Relaxed surfaces of CrSi2 (P6222)

Miller indices refer to the conventional cell with roughly a = 4.3 Å, c = 6.3 Å. A slab's termination, or an adsorbate's site, needn't be the most stable one. Unless it was free, the lattice is the bulk crystal's, which may come from another functional.

A (0001) slab (9 Cr and 18 Si atoms), relaxed in LDA:
27
Lattice="4.3351 0 0 -2.1676 3.7543 0 0 0 30.9998" pbc="T T F"
Si 3.246 0.672 7.088
Si -1.078 3.082 7.088
Cr 1.084 1.877 7.313
Si 1.08 0.595 9.227
Si 1.088 3.159 9.227
Cr -1.084 1.877 9.271
Cr 2.168 0 11.342
Si 0.007 1.25 11.319
Si 2.161 2.504 11.319
Si 3.254 0.625 13.41
Cr 1.084 1.877 13.42
Si -1.087 3.13 13.41
Si 1.081 0.624 15.5
Cr -1.084 1.877 15.5
Si 1.086 3.13 15.5
Cr 2.168 0 17.58
Si -0.001 1.248 17.59
Si 2.168 2.506 17.59
Si 3.249 0.619 19.681
Cr 1.084 1.877 19.658
Si -1.082 3.135 19.681
Cr -1.084 1.877 21.729
Si 1.055 0.638 21.773
Si 1.112 3.117 21.773
Cr 2.168 0 23.687
Si -0.038 1.279 23.912
Si 2.205 2.475 23.912

A (11-21) slab (15 Cr and 30 Si atoms), relaxed in LDA:
45
Lattice="7.5086 0 0 3.7543 6.634 0 0 0 23.1579" pbc="T T F"
Si 3.1 2.332 7.099
Si 8.064 2.375 7.134
Si 1.444 0.115 7.349
Cr 5.617 2.362 7.306
Si 9.933 6.578 7.343
Cr 3.782 0.095 7.607
Si 6.908 4.395 7.647
Si 4.325 4.326 7.734
Cr 9.366 4.299 7.882
Si 6.878 1.594 9.136
Cr 1.872 1.646 9.228
Si 4.382 1.663 9.227
Cr 3.796 5.921 9.488
Si 6.273 5.925 9.48
Si 8.768 5.956 9.527
Si 8.089 3.622 9.809
Si 3.122 3.624 9.852
Cr 5.627 3.622 9.888
Si 0.616 0.919 11.238
Si 3.129 0.897 11.244
Cr 5.64 0.911 11.241
Si 5.02 5.218 11.579
Cr 7.517 5.218 11.579
Si 10.023 5.218 11.579
Cr 1.886 2.891 11.917
Si 4.371 2.882 11.92
Si 6.883 2.904 11.913
Cr 1.873 0.179 13.269
Si 4.335 0.179 13.349
Si 6.876 0.177 13.305
Si 8.768 4.479 13.631
Cr 3.796 4.514 13.67
Si 6.273 4.51 13.678
Si 8.136 2.138 13.931
Cr 5.627 2.155 13.93
Si 3.123 2.207 14.022
Cr 9.366 6.136 15.275
Si 4.325 6.109 15.424
Si 6.908 6.04 15.511
Cr 7.537 3.706 15.55
Si 5.199 3.686 15.809
Si 2.425 3.857 15.815
Cr 1.863 1.439 15.852
Si 4.31 1.426 16.023
Si 6.855 1.469 16.059

A (11-20) slab (30 Cr and 60 Si atoms), relaxed in LDA:
90
Lattice="7.5086 0 0 0 12.5399 0 0 0 25.1178" pbc="T T F"
Si 1.243 0.228 7.055
Si 6.266 12.312 7.055
Cr 3.754 0 7.285
Si 4.408 2.091 8.048
Si 3.1 10.449 8.048
Si 6.99 2.051 8.172
Si 3.232 4.145 8.171
Si 0.678 4.197 8.188
Si 6.83 8.343 8.188
Si 4.276 8.395 8.171
Si 0.519 10.489 8.172
Cr 1.931 2.106 8.33
Cr 5.578 10.434 8.33
Cr 5.704 4.078 8.36
Cr 1.805 8.462 8.36
Si 2.399 6.238 9.079
Si 5.11 6.302 9.079
Si 5.009 0.053 9.286
Cr 0 6.27 9.303
Si 2.5 12.487 9.286
Cr 0 0 9.352
Si 3.194 2.068 10.347
Si 4.414 4.195 10.34
Si 3.095 8.345 10.34
Si 4.314 10.472 10.347
Si 0.66 2.084 10.401
Cr 5.664 2.063 10.426
Cr 1.91 4.165 10.391
Si 6.911 4.153 10.382
Si 0.598 8.386 10.382
Cr 5.599 8.375 10.391
Cr 1.845 10.477 10.426
Si 6.849 10.456 10.401
Si 1.258 6.267 11.401
Cr 3.754 6.27 11.415
Si 6.25 6.273 11.401
Si 1.254 0.007 11.518
Cr 3.754 0 11.517
Si 6.255 12.533 11.518
Si 0.644 4.191 12.548
Si 3.16 4.18 12.539
Cr 5.652 4.181 12.545
Si 6.865 8.349 12.548
Cr 1.857 8.359 12.545
Si 4.348 8.36 12.539
Cr 1.897 2.089 12.573
Si 4.398 2.079 12.57
Si 6.915 2.09 12.579
Si 0.594 10.45 12.579
Si 3.11 10.461 12.57
Cr 5.611 10.45 12.573
Cr 0 6.27 13.6
Si 2.501 6.277 13.6
Si 5.008 6.263 13.6
Cr 0 0 13.703
Si 5.013 0.003 13.717
Si 2.496 12.537 13.717
Si 3.157 2.117 14.735
Cr 5.664 2.105 14.727
Cr 1.909 4.207 14.692
Si 4.414 4.186 14.716
Cr 5.599 8.333 14.692
Si 3.095 8.354 14.716
Cr 1.844 10.435 14.727
Si 4.352 10.423 14.735
Si 0.659 2.075 14.778
Si 6.949 4.202 14.771
Si 0.56 8.338 14.771
Si 6.849 10.465 14.778
Cr 3.754 0 15.815
Si 1.254 6.217 15.832
Cr 3.754 6.27 15.766
Si 6.254 6.323 15.832
Si 6.153 0.032 16.038
Si 1.356 12.508 16.038
Cr 1.95 2.192 16.757
Cr 5.685 4.164 16.787
Cr 1.824 8.376 16.787
Cr 5.559 10.348 16.757
Si 4.433 2.073 16.929
Si 6.987 2.125 16.946
Si 3.235 4.219 16.946
Si 4.273 8.321 16.946
Si 0.522 10.415 16.946
Si 3.076 10.467 16.929
Si 0.654 4.179 17.07
Si 6.855 8.361 17.07
Cr 0 6.27 17.833
Si 4.997 6.042 18.062
Si 2.511 6.498 18.062

A (10-11) slab (24 Cr and 48 Si atoms), relaxed in LDA with the first 28 atoms held:
72
Lattice="7.6227 0 0 -2.4654 8.3123 0 0 0 27.1644" pbc="T T F"
Cr 3.925 2.294 11.435
Si 6.26 2.987 11.435
Cr 2.692 6.451 11.435
Si 5.027 7.143 11.435
Cr 1.589 0.471 11.972
Cr 0.356 4.627 11.972
Si 3.925 0.033 12.509
Cr 6.26 0.726 12.509
Si 2.692 4.189 12.509
Cr 5.027 4.882 12.509
Si 0.357 2.367 13.045
Si -0.876 6.523 13.045
Si 2.692 1.929 13.582
Si 5.027 2.622 13.582
Si 1.459 6.085 13.582
Si 3.794 6.778 13.582
Si 0.356 0.106 14.119
Si -0.877 4.262 14.119
Si 5.027 0.36 14.656
Cr 1.459 3.824 14.656
Si 3.795 4.516 14.656
Cr 0.226 7.98 14.656
Cr 6.746 2.001 15.193
Cr 5.514 6.157 15.193
Si 1.459 1.563 15.73
Cr 3.795 2.256 15.73
Si 0.226 5.719 15.73
Cr 2.562 6.412 15.73
Si 5.223 7.256 7.151
Si -0.13 7.92 7.202
Si 4.247 1.131 7.662
Si 2.955 5.299 7.705
Si 1.073 1.6 8.09
Si -0.126 5.603 8.158
Cr 6.493 0.771 8.321
Cr 5.239 5.035 8.319
Cr 1.599 7.216 8.739
Cr 2.919 3.098 8.787
Si 5.268 2.718 9.101
Si 3.959 6.858 9.227
Cr -0.096 3.372 9.354
Cr -1.303 7.527 9.381
Si 2.845 0.879 9.72
Si 1.613 4.984 9.721
Si 5.18 0.454 10.325
Si 3.959 4.58 10.337
Si -0.085 1.113 10.371
Si -1.327 5.285 10.387
Si 1.624 2.741 10.884
Si 0.398 6.893 10.89
Si 5.478 3.894 16.279
Si 4.247 8.023 16.271
Si 0.174 3.458 16.787
Si 2.502 4.196 16.838
Si -1.052 7.627 16.785
Si 1.299 8.295 16.835
Si 5.482 1.652 17.422
Si 4.254 5.775 17.459
Cr 0.161 1.176 17.78
Cr -1.045 5.357 17.816
Si 2.491 1.903 17.918
Si 1.213 6.036 18.099
Cr 4.228 3.476 18.368
Cr 3.037 7.645 18.425
Cr 1.224 3.732 18.842
Cr -0.028 7.995 18.858
Si 5.384 7.232 19.007
Si 6.564 3.228 19.066
Si 4.163 1.172 19.475
Si 2.977 5.239 19.465
Si 6.577 0.837 19.961
Si 1.207 1.566 20.009
